Relaxed point defects in Ag2CdSiTe4 (Pc)

Each is one defect in a periodic cell, named by the atoms that it adds and removes. Nearby atoms may have rearranged, and its site needn't be the most stable one. Unless it was free, the lattice is the bulk crystal's, which may come from another functional.

Ag in place of one Te atom (Ag13Cd6Si6Te23, charge +3), relaxed in r2SCAN:
48
Lattice="-7.3696 7.69 -0.0098 -7.3844 0 -8.9292 -7.3548 -7.69 8.9096" pbc="T T T"
Cd -11.141 2.582 -6.752
Ag -14.68 5.247 -6.591
Ag -11.114 -1.113 -4.749
Ag -11.002 6.681 -4.595
Te -6.416 -1.034 -4.42
Si -14.689 1.303 -4.449
Si -7.287 1.334 -4.355
Te -9.856 1.405 -4.367
Ag -11.268 2.876 -2.527
Cd -14.853 -2.575 -2.353
Te -10.231 -2.716 -2.312
Cd -7.306 -2.595 -2.278
Ag -18.552 2.277 -2.274
Te -6.473 2.573 -2.332
Cd -7.38 5.274 -2.262
Te -13.905 2.337 -2.249
Te -10.21 5.352 -2.198
Ag -10.815 0.015 -2.096
Si -11.194 -1.706 -0.198
Si -18.4 -1.294 -0.059
Si -3.699 -1.265 -0.083
Ag -14.755 -6.63 0.029
Te -13.649 -1.581 0
Te -6.213 -1.449 0.042
Te -17.501 1.094 -0.021
Te -2.793 1.102 -0.017
Ag -6.677 1.226 0.041
Te -6.166 6.281 0.048
Ag -14.744 0.968 0.126
Te -10.199 -2.413 1.982
Te -10.028 5.323 1.961
Te -17.549 -2.428 2.052
Cd -11.129 -5.207 2.236
Ag -7.482 -2.572 2.241
Ag -14.821 -2.628 2.326
Te -13.955 2.495 2.343
Te -13.96 -5.245 2.372
Te -6.575 2.58 2.425
Cd -11.247 2.961 2.64
Ag -11.116 -1.122 4.313
Te -6.493 -1.094 4.376
Te -13.872 -1.035 4.373
Te -9.855 1.347 4.447
Si -14.742 1.336 4.474
Te -9.885 -6.185 4.563
Te -6.524 -5.268 6.612
Te -10.269 -2.388 6.723
Ag -11.055 -5.028 6.791

Ag in place of one Te atom (Ag13Cd6Si6Te23, charge -1), loosely relaxed in r2SCAN:
48
Lattice="-7.3696 7.69 -0.0098 -7.3844 0 -8.9292 -7.3548 -7.69 8.9096" pbc="T T T"
Ag -14.842 5.269 -6.615
Cd -11.5 1.944 -5.982
Ag -11.349 -0.701 -4.666
Ag -10.78 6.456 -4.667
Te -6.201 -1.088 -4.522
Si -14.99 1.367 -4.525
Ag -9.551 1.319 -4.267
Si -7.195 1.272 -4.332
Ag -11.446 2.52 -2.708
Cd -7.41 -2.415 -2.386
Te -14.163 2.471 -2.386
Cd -14.812 -2.514 -2.258
Te -10.295 -2.278 -2.341
Te -6.192 2.457 -2.295
Cd -7.327 5.056 -2.266
Ag -18.505 2.734 -2.238
Te -10.201 5.063 -2.169
Te -10.28 1.189 -0.35
Si -11.055 -1.238 -0.158
Ag -7.461 1.147 -0.151
Si -3.629 -1.328 -0.08
Te -17.562 1.034 -0.128
Si -18.408 -1.386 -0.006
Te -13.569 -1.426 0.029
Te -6.174 -1.38 -0.046
Te -6.206 6.304 0.015
Ag -14.789 1.06 0.05
Ag -14.785 -6.563 0.172
Te -2.84 1.048 0.234
Te -10.143 -2.408 1.921
Te -17.616 -2.772 1.964
Cd -11.057 2.578 2.033
Cd -10.997 -5.172 2.145
Te -2.877 -2.363 2.133
Ag -14.876 -2.634 2.232
Ag -7.39 -2.557 2.158
Te -13.916 2.492 2.339
Te -6.823 2.521 2.296
Te -13.786 -5.199 2.44
Ag -11.107 -1.184 4.284
Te -13.888 -1.088 4.378
Te -6.706 -1.017 4.384
Te -10.118 1.41 4.442
Te -9.846 -6.296 4.517
Si -14.692 1.322 4.471
Te -6.528 -5.241 6.624
Te -10.26 -2.438 6.743
Ag -10.783 -5.161 6.886

Ag in place of one Te atom (Ag13Cd6Si6Te23, charge -3), relaxed in r2SCAN:
48
Lattice="-7.3696 7.69 -0.0098 -7.3844 0 -8.9292 -7.3548 -7.69 8.9096" pbc="T T T"
Ag -14.919 5.289 -6.635
Cd -11.515 1.819 -6.01
Ag -10.796 6.431 -4.704
Te -6.235 -1.081 -4.539
Si -15.033 1.371 -4.494
Ag -11.048 -0.395 -4.385
Si -7.224 1.28 -4.318
Ag -9.464 2.016 -4.232
Ag -11.771 2 -2.943
Te -10.05 4.442 -2.915
Cd -7.369 4.882 -2.412
Cd -14.815 -2.495 -2.307
Te -10.27 -2.268 -2.287
Cd -7.347 -2.281 -2.266
Te -6.084 2.343 -2.266
Te -14.327 2.514 -2.33
Ag -18.506 2.752 -2.266
Te -10.376 1.217 -0.328
Te -17.599 1.046 -0.155
Ag -7.554 1.096 -0.157
Si -18.477 -1.374 -0.1
Si -3.407 -1.357 -0.079
Si -11.068 -1.226 -0.114
Te -6.292 6.249 -0.104
Te -13.594 -1.448 0.031
Te -6.115 -1.322 0.04
Ag -14.815 1.044 0.123
Ag -14.778 -6.607 0.293
Te -2.806 1.166 0.424
Te -17.677 -2.701 1.864
Te -10.138 -2.453 1.924
Cd -11.039 2.724 2.045
Cd -10.948 -5.241 2.203
Ag -14.943 -2.654 2.23
Ag -7.388 -2.451 2.212
Te -6.846 2.521 2.33
Te -2.941 -2.264 2.392
Te -13.944 2.549 2.356
Te -13.725 -5.182 2.473
Ag -11.088 -1.21 4.235
Te -13.852 -1.074 4.332
Te -6.584 -0.962 4.427
Te -10.164 1.386 4.411
Si -14.671 1.312 4.468
Te -9.83 -6.354 4.586
Te -6.539 -5.242 6.632
Te -10.268 -2.442 6.668
Ag -10.686 -5.183 6.998

Ag in place of one Te atom (Ag13Cd6Si6Te23, charge +2, atomic moments summing to 0.6 μB), loosely relaxed in r2SCAN:
48
Lattice="-7.3696 7.69 -0.0098 -7.3844 0 -8.9292 -7.3548 -7.69 8.9096" pbc="T T T"
Cd -11.176 2.575 -6.777
Ag -14.715 5.245 -6.596
Ag -11.035 6.663 -4.579
Ag -11.05 -1.166 -4.526
Si -14.703 1.293 -4.458
Te -6.446 -1.048 -4.403
Si -7.299 1.327 -4.38
Te -9.861 1.415 -4.389
Ag -11.289 2.935 -2.562
Te -10.294 -2.766 -2.261
Cd -7.445 -2.591 -2.278
Cd -14.823 -2.545 -2.319
Ag -18.536 2.246 -2.318
Te -13.922 2.367 -2.285
Te -6.477 2.55 -2.339
Cd -7.362 5.264 -2.261
Te -10.196 5.367 -2.174
Ag -10.565 0.221 -1.96
Si -11.108 -1.408 -0.206
Si -18.392 -1.318 -0.051
Si -3.716 -1.273 -0.057
Ag -14.752 -6.617 0.014
Te -13.606 -1.587 0.014
Te -6.231 -1.487 0.038
Te -17.496 1.062 -0.048
Te -2.802 1.095 -0.025
Ag -6.734 1.185 0.026
Ag -14.724 0.924 0.082
Te -6.164 6.279 0.052
Te -10.199 -2.425 1.95
Te -10.073 5.357 2.023
Te -17.557 -2.453 2.07
Cd -11.101 -5.156 2.172
Ag -14.822 -2.638 2.296
Ag -7.491 -2.559 2.289
Te -13.966 2.486 2.328
Te -13.944 -5.252 2.365
Te -6.606 2.567 2.4
Cd -11.252 2.955 2.649
Ag -11.12 -1.205 4.288
Te -13.879 -1.053 4.363
Te -6.459 -1.083 4.395
Te -9.862 1.277 4.388
Te -9.893 -6.206 4.514
Si -14.747 1.324 4.461
Te -6.525 -5.266 6.585
Te -10.259 -2.419 6.734
Ag -11.053 -5.059 6.753

Cd in place of one Te atom (Ag12Cd7Si6Te23, charge +2), relaxed in r2SCAN:
48
Lattice="-7.3696 7.69 -0.0098 -7.3844 0 -8.9292 -7.3548 -7.69 8.9096" pbc="T T T"
Te -13.586 6.346 -8.789
Cd -11.198 2.427 -6.667
Ag -14.84 5.164 -6.583
Ag -11.115 -1.189 -4.535
Te -6.511 -0.968 -4.489
Si -14.762 1.315 -4.47
Ag -11.107 6.613 -4.467
Si -7.508 1.347 -4.412
Te -10.017 1.344 -4.334
Cd -14.858 -2.536 -2.364
Te -13.915 2.449 -2.356
Te -6.583 2.505 -2.366
Cd -7.372 -2.513 -2.254
Ag -18.464 2.624 -2.304
Te -10.206 -2.483 -2.154
Ag -11.173 2.632 -2.172
Cd -7.44 5.228 -2.173
Te -10.269 5.242 -2.125
Ag -14.87 -6.669 -0.342
Te -17.436 0.944 -0.308
Te -13.536 -1.526 -0.061
Si -10.998 -1.347 -0.062
Te -10.164 1.043 -0.119
Si -18.405 -1.383 -0.028
Te -6.199 -1.373 0.039
Si -3.679 -1.348 0.012
Ag -14.639 1.01 0.004
Ag -7.379 1.131 0.021
Te -2.84 1.074 -0.034
Cd -10.14 -5.16 1.925
Cd -14.71 -5.115 2.101
Te -17.619 -2.526 2.131
Te -10.218 -2.402 2.12
Ag -14.919 -2.241 2.148
Cd -11.066 2.468 2.118
Te -10.203 5.189 2.086
Ag -7.447 -2.554 2.241
Te -13.926 2.471 2.325
Te -6.617 2.517 2.354
Te -13.831 -1.129 4.431
Te -6.5 -1.063 4.395
Si -14.697 1.265 4.44
Te -9.854 -6.293 4.458
Ag -11.061 -1.104 4.525
Te -9.896 1.39 4.462
Te -6.447 -5.21 6.505
Ag -11.177 -5.203 6.656
Te -10.296 -2.582 6.808

Cd in place of one Te atom (Ag12Cd7Si6Te23, charge -2), relaxed in r2SCAN:
48
Lattice="-7.3696 7.69 -0.0098 -7.3844 0 -8.9292 -7.3548 -7.69 8.9096" pbc="T T T"
Ag -14.938 5.311 -6.655
Cd -11.547 1.725 -6.179
Ag -10.826 6.411 -4.78
Te -6.262 -1.069 -4.546
Si -15.013 1.387 -4.478
Ag -11.162 -0.385 -4.363
Si -7.124 1.316 -4.338
Cd -9.531 1.969 -4.27
Te -10.065 4.439 -2.952
Ag -11.665 1.893 -2.565
Cd -7.375 4.934 -2.432
Cd -14.81 -2.493 -2.295
Cd -7.346 -2.275 -2.254
Te -10.266 -2.239 -2.295
Te -6.107 2.38 -2.26
Te -14.275 2.537 -2.336
Ag -18.51 2.781 -2.262
Te -17.604 1.046 -0.169
Te -10.307 1.187 -0.195
Si -18.483 -1.373 -0.134
Si -3.418 -1.425 -0.076
Si -11.066 -1.248 -0.098
Ag -7.487 1.106 -0.112
Te -6.3 6.254 -0.109
Te -13.59 -1.42 0.025
Te -6.103 -1.327 0.042
Ag -14.822 1.071 0.098
Ag -14.749 -6.584 0.257
Te -2.784 1.109 0.334
Te -17.694 -2.729 1.817
Te -10.139 -2.472 1.931
Cd -11.089 2.737 2.139
Cd -10.934 -5.256 2.197
Ag -14.971 -2.604 2.213
Ag -7.393 -2.444 2.203
Te -6.832 2.546 2.348
Te -13.729 -5.139 2.45
Te -2.952 -2.257 2.414
Te -13.969 2.555 2.356
Ag -11.081 -1.207 4.23
Te -13.844 -1.064 4.314
Te -6.597 -0.952 4.422
Si -14.682 1.315 4.467
Te -10.141 1.383 4.455
Te -9.843 -6.39 4.578
Te -6.54 -5.234 6.625
Te -10.263 -2.446 6.645
Ag -10.699 -5.176 6.948

Cd in place of one Te atom (Ag12Cd7Si6Te23, charge +1, atomic moments summing to 0.5 μB), relaxed in r2SCAN:
48
Lattice="-7.3696 7.69 -0.0098 -7.3844 0 -8.9292 -7.3548 -7.69 8.9096" pbc="T T T"
Te -13.597 6.379 -8.801
Cd -11.165 2.402 -6.662
Ag -14.834 5.177 -6.58
Ag -11.106 -1.192 -4.528
Te -6.512 -0.945 -4.494
Si -14.754 1.328 -4.464
Si -7.417 1.439 -4.452
Ag -11.119 6.588 -4.471
Te -9.961 1.336 -4.354
Cd -14.851 -2.525 -2.358
Te -13.918 2.472 -2.359
Cd -7.367 -2.478 -2.303
Te -6.581 2.489 -2.286
Ag -18.495 2.615 -2.311
Ag -11.16 2.614 -2.214
Te -10.216 -2.494 -2.138
Te -10.267 5.231 -2.129
Cd -7.428 5.197 -2.148
Ag -14.837 -6.586 -0.296
Te -17.479 0.947 -0.297
Te -13.56 -1.482 -0.067
Si -11.032 -1.343 -0.058
Te -10.173 1.035 -0.116
Si -18.427 -1.395 -0.016
Te -6.217 -1.412 0.042
Si -3.697 -1.352 -0.002
Ag -14.674 1.049 -0.02
Te -2.831 1.049 -0.036
Ag -7.384 1.101 0.059
Cd -10.329 -5.18 1.943
Cd -14.333 -5.1 2.035
Te -17.62 -2.528 2.121
Te -10.264 -2.419 2.128
Ag -14.907 -2.275 2.144
Cd -11.074 2.466 2.119
Te -10.205 5.183 2.073
Ag -7.476 -2.566 2.251
Te -13.936 2.462 2.308
Te -6.603 2.525 2.363
Te -13.857 -1.14 4.442
Te -6.505 -1.057 4.388
Si -14.714 1.262 4.409
Te -9.881 -6.301 4.472
Ag -11.076 -1.106 4.549
Te -9.895 1.385 4.461
Te -6.474 -5.218 6.469
Ag -11.191 -5.222 6.693
Te -10.293 -2.591 6.822

Cd in place of one Si atom (Ag12Cd7Si5Te24, charge -2), relaxed in r2SCAN:
48
Lattice="-7.3696 7.69 -0.0098 -7.3844 0 -8.9292 -7.3548 -7.69 8.9096" pbc="T T T"
Te -13.582 6.355 -8.836
Cd -11.192 2.444 -6.729
Ag -14.833 5.044 -6.696
Te -6.391 -1.315 -4.554
Ag -11.137 -1.086 -4.591
Ag -11.019 6.516 -4.562
Si -14.779 1.312 -4.453
Cd -7.358 1.295 -4.459
Te -10.14 1.443 -4.408
Cd -14.812 -2.513 -2.261
Cd -7.398 -2.529 -2.347
Te -14.004 2.413 -2.309
Te -10.266 -2.452 -2.173
Ag -18.5 2.599 -2.222
Ag -11.256 2.633 -2.234
Cd -7.362 5.141 -2.169
Te -6.437 2.547 -2.129
Te -10.222 5.206 -2.123
Si -11.048 -1.308 -0.071
Te -17.52 1.043 -0.115
Te -10.185 1.072 -0.136
Ag -14.722 -6.513 -0.042
Te -6.195 -1.451 -0.005
Te -13.558 -1.376 -0.009
Si -18.425 -1.327 -0.042
Si -3.673 -1.326 -0.045
Te -2.768 1.038 -0.046
Ag -7.403 1.056 -0.023
Ag -14.763 1.102 0.064
Te -17.543 -2.529 1.996
Te -10.187 -2.447 2.035
Cd -11.13 -5.17 2.101
Te -13.868 -5.071 2.133
Cd -11.077 2.485 2.124
Te -10.209 5.202 2.06
Ag -14.791 -2.505 2.228
Ag -7.445 -2.52 2.231
Te -6.652 2.393 2.322
Te -13.928 2.514 2.333
Ag -11.122 -1.112 4.349
Te -13.91 -1.051 4.432
Te -6.549 -1.082 4.42
Si -14.766 1.334 4.421
Te -9.917 -6.276 4.463
Te -9.929 1.402 4.487
Te -6.519 -5.214 6.513
Ag -11.067 -5.103 6.741
Te -10.256 -2.443 6.752

Cd in place of one Si atom (Ag12Cd7Si5Te24, charge -1, atomic moments summing to 0.7 μB), relaxed in r2SCAN:
48
Lattice="-7.3696 7.69 -0.0098 -7.3844 0 -8.9292 -7.3548 -7.69 8.9096" pbc="T T T"
Te -13.593 6.336 -8.836
Cd -11.182 2.463 -6.725
Ag -14.828 5.077 -6.672
Ag -11.152 -1.11 -4.577
Ag -11.023 6.523 -4.576
Te -6.386 -1.292 -4.525
Si -14.791 1.305 -4.45
Cd -7.377 1.325 -4.496
Te -10.144 1.421 -4.407
Cd -7.412 -2.561 -2.33
Cd -14.816 -2.513 -2.265
Te -13.995 2.401 -2.311
Te -10.269 -2.459 -2.171
Ag -18.506 2.598 -2.225
Ag -11.25 2.628 -2.229
Cd -7.386 5.138 -2.19
Te -6.43 2.538 -2.135
Te -10.236 5.21 -2.131
Ag -14.73 -6.535 -0.053
Si -11.043 -1.311 -0.068
Te -17.523 1.043 -0.118
Te -10.169 1.068 -0.14
Te -13.554 -1.376 -0.018
Te -6.201 -1.428 -0.007
Si -18.422 -1.324 -0.035
Si -3.679 -1.324 -0.035
Te -2.772 1.043 -0.049
Ag -7.387 1.081 0.004
Ag -14.769 1.096 0.068
Te -17.533 -2.516 2.011
Te -10.184 -2.443 2.043
Cd -11.103 -5.164 2.101
Te -13.852 -5.083 2.106
Cd -11.081 2.479 2.121
Te -10.204 5.209 2.065
Ag -14.782 -2.505 2.219
Ag -7.444 -2.529 2.22
Te -6.645 2.439 2.34
Te -13.93 2.508 2.332
Ag -11.117 -1.108 4.347
Te -13.901 -1.068 4.432
Te -6.554 -1.082 4.409
Si -14.76 1.324 4.42
Te -9.915 -6.288 4.471
Te -9.933 1.406 4.486
Te -6.523 -5.222 6.513
Ag -11.06 -5.102 6.724
Te -10.265 -2.444 6.758

Si in place of one Ag atom (Ag11Cd6Si7Te24, charge +3), relaxed in r2SCAN:
48
Lattice="-7.3696 7.69 -0.0098 -7.3844 0 -8.9292 -7.3548 -7.69 8.9096" pbc="T T T"
Cd -11.254 2.565 -6.993
Ag -14.852 5.194 -6.707
Ag -11.12 6.53 -4.66
Si -14.675 1.243 -4.585
Ag -11.087 -1.038 -4.477
Te -6.56 -1.041 -4.508
Si -7.329 1.368 -4.356
Te -10.009 1.547 -4.361
Te -13.677 2.436 -2.37
Cd -14.824 -2.552 -2.319
Te -6.44 2.486 -2.303
Cd -7.304 5.182 -2.296
Te -10.22 -2.511 -2.221
Cd -7.38 -2.407 -2.22
Ag -18.516 2.542 -2.243
Si -11.074 2.498 -2.219
Te -10.343 5.048 -2.161
Si -11.119 -1.4 -0.15
Si -18.409 -1.309 -0.092
Te -2.763 0.938 -0.101
Te -17.523 1.081 -0.091
Te -10.251 1.165 -0.13
Ag -7.427 1.153 -0.075
Ag -14.716 -6.562 -0.007
Te -13.612 -1.44 -0.031
Si -3.781 -1.38 0.022
Ag -14.74 1.081 0.035
Te -6.196 6.304 0.027
Te -6.286 -1.393 0.118
Te -17.55 -2.504 1.987
Te -10.259 -2.416 2.008
Te -10.218 5.272 2.117
Cd -11.126 -5.227 2.19
Ag -14.8 -2.562 2.242
Ag -7.542 -2.624 2.287
Te -6.659 2.531 2.281
Cd -11.153 2.616 2.326
Te -14.013 -5.207 2.385
Te -13.966 2.471 2.358
Te -13.871 -1.059 4.368
Ag -11.086 -1.092 4.372
Te -6.466 -1.116 4.367
Te -9.929 -6.357 4.53
Si -14.762 1.306 4.473
Te -9.8 1.392 4.519
Te -6.516 -5.24 6.568
Ag -10.998 -5.096 6.749
Te -10.263 -2.453 6.723

Si in place of one Ag atom (Ag11Cd6Si7Te24, charge +2, atomic moments summing to 0.6 μB), relaxed in r2SCAN:
48
Lattice="-7.3696 7.69 -0.0098 -7.3844 0 -8.9292 -7.3548 -7.69 8.9096" pbc="T T T"
Cd -11.237 2.581 -6.868
Ag -14.865 5.185 -6.696
Ag -11.147 6.62 -4.67
Si -14.721 1.257 -4.569
Ag -11.094 -1.071 -4.478
Te -6.574 -1.027 -4.511
Si -7.373 1.375 -4.374
Te -10.012 1.507 -4.361
Te -13.743 2.417 -2.422
Cd -14.811 -2.556 -2.311
Te -6.501 2.505 -2.308
Cd -7.352 5.227 -2.293
Te -10.218 -2.53 -2.194
Cd -7.373 -2.472 -2.245
Ag -18.508 2.538 -2.244
Si -11.052 2.567 -2.166
Te -10.283 5.298 -2.214
Si -11.082 -1.448 -0.084
Si -18.409 -1.314 -0.088
Te -10.216 1.015 -0.092
Te -17.519 1.067 -0.097
Ag -7.415 1.125 -0.055
Ag -14.732 -6.575 -0.012
Te -13.59 -1.451 -0.021
Si -3.737 -1.319 -0.006
Te -2.787 1.025 -0.039
Ag -14.727 1.08 0.006
Te -6.193 6.294 0.032
Te -6.249 -1.402 0.072
Te -17.561 -2.469 2.017
Te -10.235 -2.516 2.049
Te -10.227 5.251 2.083
Cd -11.127 -5.268 2.192
Ag -14.812 -2.57 2.226
Cd -11.12 2.554 2.231
Ag -7.497 -2.603 2.269
Te -13.947 2.474 2.333
Te -6.658 2.524 2.289
Te -14.003 -5.211 2.376
Te -13.865 -1.063 4.354
Ag -11.083 -1.127 4.352
Te -6.481 -1.105 4.375
Si -14.741 1.31 4.447
Te -9.904 -6.299 4.542
Te -9.854 1.372 4.492
Te -6.511 -5.251 6.558
Te -10.259 -2.463 6.735
Ag -11.062 -5.098 6.762

Si in place of one Cd atom (Ag12Cd5Si7Te24, charge +2), relaxed in r2SCAN:
48
Lattice="-7.3696 7.69 -0.0098 -7.3844 0 -8.9292 -7.3548 -7.69 8.9096" pbc="T T T"
Cd -11.154 2.445 -6.799
Ag -14.854 5.136 -6.641
Ag -11.069 -1.032 -4.617
Ag -11.066 6.623 -4.558
Te -6.476 -1.084 -4.492
Si -14.764 1.306 -4.468
Te -9.809 1.462 -4.471
Si -7.291 1.29 -4.392
Te -13.895 2.433 -2.364
Cd -14.782 -2.513 -2.334
Cd -7.421 -2.54 -2.252
Te -6.521 2.496 -2.316
Ag -18.552 2.586 -2.276
Cd -7.453 5.209 -2.263
Te -10.292 -2.483 -2.229
Ag -11.105 2.535 -2.215
Te -10.288 5.218 -2.183
Si -11.13 -1.394 -0.13
Si -3.685 -1.329 -0.055
Te -10.164 0.948 -0.053
Te -2.768 1.064 -0.123
Ag -14.719 -6.588 0.025
Te -13.64 -1.373 -0.02
Te -6.211 -1.398 0.022
Ag -7.377 1.113 0.029
Te -17.646 1.199 0.041
Ag -14.809 1.188 0.004
Si -18.462 -1.356 0.051
Te -6.225 6.259 0.067
Te -10.282 -2.689 2.038
Te -10.203 5.219 2.04
Te -17.532 -2.514 2.101
Si -11.053 -5.211 2.153
Ag -14.764 -2.608 2.186
Ag -7.481 -2.559 2.249
Cd -11.034 2.489 2.164
Te -13.674 -5.222 2.339
Te -13.897 2.532 2.288
Te -6.597 2.5 2.361
Te -9.995 -6.142 4.345
Si -14.717 1.353 4.346
Ag -11.129 -1.178 4.356
Te -13.934 -1.056 4.366
Te -6.486 -1.064 4.366
Te -9.92 1.323 4.508
Te -6.6 -5.263 6.525
Ag -11.121 -5.046 6.703
Te -10.248 -2.373 6.832

Cd in place of one Ag atom (Ag23Cd13Si12Te48, charge +1), relaxed in r2SCAN:
96
Lattice="-7.3844 7.69 -8.9292 -7.3844 -7.69 -8.9292 -14.7244 7.69 8.8998" pbc="T T T"
Te -13.846 -1 -13.475
Si -14.777 1.344 -13.417
Te -17.302 1.388 -13.361
Te -13.963 2.52 -11.324
Cd -22.19 5.257 -11.27
Cd -14.833 5.263 -11.237
Te -10.29 -2.524 -11.059
Ag -18.57 2.492 -11.12
Ag -11.216 2.473 -11.1
Te -17.665 5.136 -11.07
Te -10.314 5.132 -11.068
Si -11.092 -1.356 -8.952
Te -17.538 0.992 -9.024
Te -10.171 0.995 -9.004
Si -25.798 6.338 -8.981
Si -18.446 6.317 -8.964
Te -13.618 -1.413 -8.912
Ag -14.738 1.128 -8.941
Te -20.978 6.261 -8.919
Te -13.6 6.286 -8.905
Si -11.073 6.293 -8.947
Te -25.005 5.178 -6.867
Te -17.619 5.178 -6.851
Te -10.265 -2.489 -6.828
Cd -18.481 2.45 -6.8
Cd -11.132 2.422 -6.763
Te -10.261 5.169 -6.828
Cd -11.139 -5.197 -6.716
Ag -14.864 -2.497 -6.666
Ag -7.517 -2.466 -6.661
Ag -22.237 5.183 -6.684
Ag -14.86 5.187 -6.676
Te -6.553 -5.121 -6.578
Te -21.332 2.541 -6.606
Te -13.97 2.544 -6.618
Te -6.591 2.538 -6.599
Ag -7.51 5.174 -6.617
Te -13.85 -0.986 -4.56
Te -21.205 6.696 -4.588
Te -13.856 6.703 -4.568
Ag -18.369 -1.126 -4.502
Te -6.484 -0.997 -4.541
Si -22.13 1.34 -4.524
Te -17.286 1.424 -4.453
Si -14.756 1.371 -4.506
Si -7.381 1.365 -4.488
Ag -11.06 6.544 -4.452
Ag -25.753 6.567 -4.504
Ag -18.389 6.586 -4.504
Si -22.114 9.052 -4.523
Si -14.755 9.062 -4.498
Ag -11.045 -1.115 -4.442
Te -9.909 1.421 -4.424
Te -24.647 9.112 -4.449
Te -17.283 9.128 -4.442
Te -13.939 2.522 -2.394
Te -6.56 2.512 -2.373
Te -21.279 2.567 -2.435
Te -21.297 10.183 -2.393
Te -13.937 10.214 -2.388
Cd -22.206 12.884 -2.397
Cd -7.448 5.239 -2.321
Cd -22.189 5.344 -2.33
Cd -14.8 5.257 -2.342
Ag -18.505 2.521 -2.199
Ag -11.189 2.488 -2.185
Ag -3.811 2.538 -2.239
Te -17.645 5.166 -2.169
Ag -18.539 10.196 -2.19
Te -17.656 12.844 -2.159
Te -10.281 5.133 -2.142
Te -17.505 0.997 -0.111
Te -10.151 0.982 -0.093
Te -2.857 1.01 -0.072
Cd -22.096 1.126 -0.056
Si -18.415 6.332 -0.055
Te -17.5 8.685 -0.104
Ag -14.676 1.121 -0.043
Ag -7.352 1.132 -0.009
Te -20.947 6.279 0.017
Te -13.589 6.275 0.004
Si -11.059 6.323 -0.038
Ag -22.099 8.812 -0.024
Ag -14.695 8.814 -0.029
Te -20.974 13.902 -0.013
Cd -11.095 2.435 2.132
Cd -18.394 2.467 2.12
Te -17.581 5.197 2.065
Te -10.238 5.169 2.072
Cd -18.473 10.122 2.12
Ag -14.812 5.184 2.247
Te -13.943 2.537 2.301
Te -6.589 2.546 2.317
Ag -18.41 6.549 4.424
Te -13.807 6.691 4.371
Te -17.272 9.087 4.469

Ag in place of one Cd atom (Ag25Cd11Si12Te48, charge -1), relaxed in r2SCAN:
96
Lattice="-7.3844 7.69 -8.9292 -7.3844 -7.69 -8.9292 -14.7244 7.69 8.8998" pbc="T T T"
Te -13.856 -0.985 -13.483
Si -14.769 1.38 -13.451
Te -17.307 1.401 -13.352
Te -13.925 2.499 -11.315
Cd -14.788 5.221 -11.257
Ag -11.147 2.49 -11.179
Cd -22.194 5.238 -11.248
Te -10.279 -2.516 -11.072
Ag -18.555 2.519 -11.13
Te -17.643 5.16 -11.076
Te -10.292 5.162 -11.085
Si -11.07 -1.356 -8.958
Te -17.541 0.999 -9.017
Te -10.173 1.004 -9.017
Ag -14.733 1.138 -8.958
Si -18.44 6.328 -8.966
Si -11.068 6.329 -8.97
Si -25.791 6.36 -8.994
Ag -7.356 -6.55 -8.878
Te -13.605 -1.41 -8.906
Te -20.971 6.273 -8.915
Te -13.603 6.277 -8.909
Te -24.991 5.189 -6.873
Te -10.236 5.185 -6.852
Cd -11.095 -5.241 -6.765
Te -10.245 -2.503 -6.845
Cd -18.485 2.449 -6.777
Cd -11.106 2.454 -6.78
Te -17.615 5.183 -6.849
Ag -14.854 -2.518 -6.676
Ag -7.479 -2.538 -6.655
Ag -22.234 5.186 -6.673
Ag -14.852 5.176 -6.675
Ag -7.466 5.193 -6.672
Te -6.554 -5.148 -6.585
Te -21.328 2.535 -6.616
Te -13.955 2.528 -6.608
Te -6.586 2.537 -6.596
Te -13.852 -1.003 -4.556
Te -6.469 -0.994 -4.554
Te -21.216 6.69 -4.562
Ag -18.416 -1.106 -4.495
Ag -11.048 -1.128 -4.492
Si -22.118 1.362 -4.501
Si -14.75 1.36 -4.496
Si -7.373 1.361 -4.488
Ag -25.763 6.609 -4.52
Ag -18.417 6.558 -4.482
Ag -11.051 6.552 -4.497
Te -13.855 6.68 -4.546
Si -22.156 9.044 -4.497
Si -14.749 9.045 -4.499
Te -24.654 9.142 -4.531
Te -17.278 9.096 -4.455
Te -17.279 1.433 -4.432
Te -9.909 1.413 -4.434
Te -21.294 2.498 -2.381
Te -13.925 2.499 -2.376
Te -6.55 2.52 -2.373
Te -21.288 10.201 -2.398
Te -13.93 10.195 -2.381
Cd -22.147 5.236 -2.324
Cd -14.82 5.226 -2.31
Cd -7.417 5.254 -2.332
Cd -22.168 12.924 -2.336
Ag -18.528 2.482 -2.152
Ag -11.165 2.511 -2.2
Ag -3.783 2.526 -2.186
Ag -18.536 10.203 -2.222
Te -17.643 12.843 -2.173
Te -17.654 5.153 -2.143
Te -10.265 5.158 -2.144
Te -10.153 0.999 -0.082
Te -2.781 0.999 -0.079
Te -17.528 8.697 -0.11
Te -17.543 1.008 -0.034
Ag -14.764 1.107 -0.015
Ag -7.348 1.131 -0.017
Te -20.956 6.288 0.016
Si -18.414 6.325 -0.009
Te -13.593 6.266 0.023
Si -11.061 6.329 -0.036
Ag -22.09 8.826 -0.043
Ag -14.73 8.807 -0.016
Te -20.948 13.974 -0.014
Ag -18.518 2.445 2.122
Te -17.631 5.112 2.05
Te -10.233 5.184 2.079
Cd -18.455 10.152 2.125
Cd -11.128 2.453 2.15
Ag -14.89 5.179 2.249
Te -13.954 2.527 2.318
Te -6.564 2.527 2.324
Ag -18.369 6.549 4.345
Te -13.836 6.691 4.353
Te -17.266 9.105 4.475
